Relaxed crystal structures

TiVO4 (P-1), relaxed in r2SCAN+U:
{"group": "P-1", "cell": {"a": 4.51, "b": 5.454, "c": 4.922, "alpha": 91.18, "beta": 91.04, "gamma": 89.37}, "sites": [["Ti", "2i", 0.5059, 0.6784, 0.2323], ["V", "2i", 0.0123, 0.1658, 0.2636], ["O", "2i", 0.2287, 0.8803, 0.4219], ["O", "2i", 0.7753, 0.8845, 0.0832], ["O", "2i", 0.2626, 0.3727, 0.4114], ["O", "2i", 0.7238, 0.3806, 0.0887]]}
